ZrCrAl6 (P4/mmm)

This crystal was derived from HfCrAl6 (P4/mmm; itself a constructed crystal) by replacing Hf by Zr.

How was it computed?
VASP relaxed the cell in PBEsol, with PBE PAW potentials (Al, Cr_pv, Zr_sv), a 500 eV cutoff, Gaussian smearing of 0.1 eV. A copy was also relaxed with the machine-learned potential MACE-MPA-0.

Computing times, on virtual CPUs of a shared Intel Xeon server
Method | k-points | One run
PBEsol (VASP) | 9×9×4 | not given
TASK (VASP) | 9×9×4 | not given
r2SCAN (Quantum ESPRESSO) | 9×9×4 | 9.2 min on 16 CPUs
MACE-MPA-0 | n/a | under 1 s on 1 CPU
PBEsol+DMFT (w2dynamics) | 10×10×4 | not given
One run is the wall time to compute the 8-atom cell from scratch, at fixed geometry with those k-points, plus any analysis of its bands, orbitals and charges, which differs between methods. DMFT's k-points and times are for primitive cells, which can have fewer atoms, and one run covers its bands and all the iterations of its loop.

The anisotropy is the energy with the spins across an axis, as a mean over such directions, less that with them along it. Here that axis is the crystal's main axis of symmetry. It is the spin-orbit part alone, with no dipolar or shape energy, for a perfectly ordered crystal at 0 K, from the magnetic force theorem on a finer k-mesh than the one listed (in the first method, 17×17×8). In tests on 17 metals, PBEsol gave the measured sign for 16, but came within a factor of two for only 10. Bulk ZrCrAl6 was computed with parallel spins. At its relaxed geometry under PBEsol, one antiparallel start ends about 115 meV per magnetic atom higher, and no other order was tried.

Where are the atoms?
data_ZrCrAl6
_symmetry_space_group_name_H-M 'P4/mmm'
_symmetry_Int_Tables_number 123
_cell_length_a 3.855
_cell_length_b 3.855
_cell_length_c 8.458
_cell_angle_alpha 90
_cell_angle_beta 90
_cell_angle_gamma 90
loop_
_atom_site_label
_atom_site_fract_x
_atom_site_fract_y
_atom_site_fract_z
Al1 0 0 0.5
Al2 0.5 0.5 0
Al3 0 0.5 0.2658
Cr1 0.5 0.5 0.5
Zr1 0 0 0

What does the calculation predict?
Formation energy (eV/atom): PBEsol gives −0.295, MACE-MPA-0 gives −0.282
Spin moment per atom (μB): PBEsol gives 0.20
Volume per atom (Å³): PBEsol gives 15.71, MACE-MPA-0 gives 15.91
Magnetocrystalline anisotropy (positive for an easy axis), in meV/atom: PBEsol gives 0.007

It has no band gap in PBEsol, and the states at the Fermi level are mainly Cr d. Dynamical mean-field theory (PBEsol+DMFT in w2dynamics; U = 4.5 eV and J = 0.7 eV on Cr d) describes the paramagnet at 600 K. Such results depend on U and J. The paramagnet is a bad metal, in which d electrons of Cr scatter too strongly to form quasiparticles, so it has no mass enhancement. It has unscreened d moments of up to 1.8 μB.

What is known of its stability?
At 0 K, MACE-MPA-0 finds no imaginary vibration in a supercell of 32 atoms.